Relaxed crystal structures

LiSbS2 (C2/c), relaxed in HSE06:
{"group": "C2/c", "cell": {"a": 7.909, "b": 8.006, "c": 6.703, "beta": 126}, "sites": [["Li", "4e", 0, 0.1328, 0.25], ["Sb", "4e", 0, 0.6443, 0.25], ["S", "8f", 0.23, 0.1553, 0.7433]]}

LiSbS2 (Cc), relaxed in HSE06:
{"group": "Cc", "cell": {"a": 12.444, "b": 5.638, "c": 5.547, "beta": 114.41}, "sites": [["Li", "4a", 0.245, 0.255, 0.68], ["Sb", "4a", 0.0162, 0.23, -0.0323], ["S", "4a", -0.0153, 0.2099, 0.3913], ["S", "4a", 0.2249, 0.2421, 0.1504]]}

LiSbS2 (P4/mmm), relaxed in HSE06:
{"group": "P4/mmm", "cell": {"a": 3.872, "c": 5.245}, "sites": [["Sb", "1a", 0, 0, 0], ["Li", "1d", 0.5, 0.5, 0.5], ["S", "1c", 0.5, 0.5, 0], ["S", "1b", 0, 0, 0.5]]}

LiSbS2 (I41/amd), relaxed in HSE06:
{"group": "I4_1/amd", "origin": 1, "cell": {"a": 5.378, "c": 11.064}, "sites": [["Sb", "4a", 0, 0, 0], ["Li", "4b", 0, 0, 0.5], ["S", "8e", 0, 0, 0.2477]]}

Li2Hg2S3 (I-4m2), relaxed in HSE06:
{"group": "I-4m2", "cell": {"a": 4.105, "c": 17.769}, "sites": [["Li", "2c", 0, 0.5, 0.25], ["Li", "2d", 0, 0.5, 0.75], ["Hg", "4f", 0, 0.5, 0.085], ["S", "2a", 0, 0, 0], ["S", "4e", 0, 0, 0.3247]]}

Li2Sn2S3 (R-3m), relaxed in HSE06:
{"group": "R-3m", "cell": {"a": 4.097, "c": 30.391}, "sites": [["Li", "6c", 0, 0, 0.1387], ["Sn", "6c", 0, 0, 0.3891], ["S", "3a", 0, 0, 0], ["S", "6c", 0, 0, 0.22]]}

LiGeS (P-3m1), relaxed in HSE06:
{"group": "P-3m1", "cell": {"a": 4.093, "c": 8.342}, "sites": [["Li", "2d", "1/3", "2/3", 0.6287], ["Ge", "2d", "1/3", "2/3", 0.0478], ["S", "2d", "1/3", "2/3", 0.3153]]}

LiSiS (P-3m1), relaxed in HSE06:
{"group": "P-3m1", "cell": {"a": 3.975, "c": 8.173}, "sites": [["Li", "2d", "1/3", "2/3", 0.627], ["Si", "2d", "1/3", "2/3", 0.0468], ["S", "2d", "1/3", "2/3", 0.3096]]}

LiGe2S (P-3m1), relaxed in HSE06:
{"group": "P-3m1", "cell": {"a": 4.064, "c": 11.603}, "sites": [["Li", "2d", "1/3", "2/3", 0.5925], ["Ge", "2c", 0, 0, 0.1059], ["Ge", "2d", "1/3", "2/3", 0.175], ["S", "2d", "1/3", "2/3", 0.3674]]}

LiGeS (R-3m), relaxed in HSE06:
{"group": "R-3m", "cell": {"a": 4.1, "c": 24.941}, "sites": [["Li", "6c", 0, 0, 0.1233], ["Ge", "6c", 0, 0, 0.3178], ["S", "6c", 0, 0, 0.2283]]}

LiNbS2 (P63/mmc), relaxed in HSE06:
{"group": "P6_3/mmc", "cell": {"a": 3.344, "c": 12.861}, "sites": [["Li", "2a", 0, 0, 0], ["Nb", "2b", 0, 0, 0.25], ["S", "4f", "1/3", "2/3", 0.1285]]}

LiCu3S2 (P-4m2), relaxed in HSE06:
{"group": "P-4m2", "cell": {"a": 3.95, "c": 5.563}, "sites": [["Li", "1a", 0, 0, 0], ["Cu", "1b", 0.5, 0.5, 0], ["Cu", "1c", 0.5, 0.5, 0.5], ["Cu", "1d", 0, 0, 0.5], ["S", "2g", 0, 0.5, 0.2477]]}

LiCu3S2 (R3m), relaxed in HSE06:
{"group": "R3m", "cell": {"a": 3.949, "c": 19.321}, "sites": [["Li", "3a", 0, 0, 0.125], ["Cu", "3a", 0, 0, 0.3717], ["Cu", "3a", 0, 0, 0.6232], ["Cu", "3a", 0, 0, 0.8762], ["S", "3a", 0, 0, 0.0004], ["S", "3a", 0, 0, 0.4984]]}

LiCuS (R-3m), relaxed in HSE06:
{"group": "R-3m", "cell": {"a": 3.985, "c": 19.169}, "sites": [["Li", "6c", 0, 0, 0.1247], ["Cu", "6c", 0, 0, 0.3729], ["S", "3a", 0, 0, 0], ["S", "3b", 0, 0, 0.5]]}

LiCuS (R-3m), relaxed in HSE06:
{"group": "R-3m", "cell": {"a": 3.947, "c": 19.5}, "sites": [["Li", "6c", 0, 0, 0.3776], ["Cu", "6c", 0, 0, 0.1271], ["S", "6c", 0, 0, 0.2502]]}
